Relaxed crystal structures

BaCuVSe4 (I-4), relaxed in r2SCAN+rVV10:
{"group": "I-4", "cell": {"a": 7.991, "c": 5.468}, "sites": [["Ba", "2a", 0, 0, 0], ["Cu", "2c", 0, 0.5, 0.25], ["V", "2d", 0, 0.5, 0.75], ["Se", "8g", 0.2051, 0.3806, 0.9836]]}

BaCuNbSe4 (I-4), relaxed in r2SCAN+rVV10:
{"group": "I-4", "cell": {"a": 8.109, "c": 5.654}, "sites": [["Ba", "2a", 0, 0, 0], ["Cu", "2c", 0, 0.5, 0.25], ["Nb", "2d", 0, 0.5, 0.75], ["Se", "8g", 0.2062, 0.3738, 0.998]]}

BaCuNbSe4 (C2), relaxed in r2SCAN+rVV10:
{"group": "C2", "cell": {"a": 11.544, "b": 5.874, "c": 11.553, "beta": 90.1}, "sites": [["Ba", "2a", 0, 0, 0], ["Ba", "2b", 0, 0.1087, 0.5], ["Cu", "4c", 0.2391, 0.0495, 0.7495], ["Nb", "4c", 0.2372, 0.5498, 0.7506], ["Se", "4c", 0.071, 0.3005, 0.7647], ["Se", "4c", 0.096, 0.8043, 0.2628], ["Se", "4c", 0.2295, 0.7958, 0.5831], ["Se", "4c", 0.2418, 0.2978, 0.084]]}

BaCuVSe4 (Ama2), relaxed in r2SCAN+rVV10:
{"group": "Ama2", "cell": {"a": 11.067, "b": 10.966, "c": 6.278}, "sites": [["Ba", "4a", 0, 0, 0.016], ["V", "4b", 0.25, 0.3651, 0.0958], ["Cu", "4b", 0.25, 0.2217, 0.4552], ["Se", "4b", 0.25, 0.8816, 0.2377], ["Se", "4b", 0.25, 0.0625, 0.718], ["Se", "8c", 0.0816, 0.2667, 0.2256]]}

BaCuVSe4 (P4/n), relaxed in r2SCAN+rVV10:
{"group": "P4/n", "origin": 1, "cell": {"a": 8.042, "c": 5.482}, "sites": [["Ba", "2c", 0, 0.5, 0.3011], ["Cu", "2a", 0, 0, 0], ["V", "2b", 0, 0, 0.5], ["Se", "8g", 0.2013, 0.879, 0.2627]]}
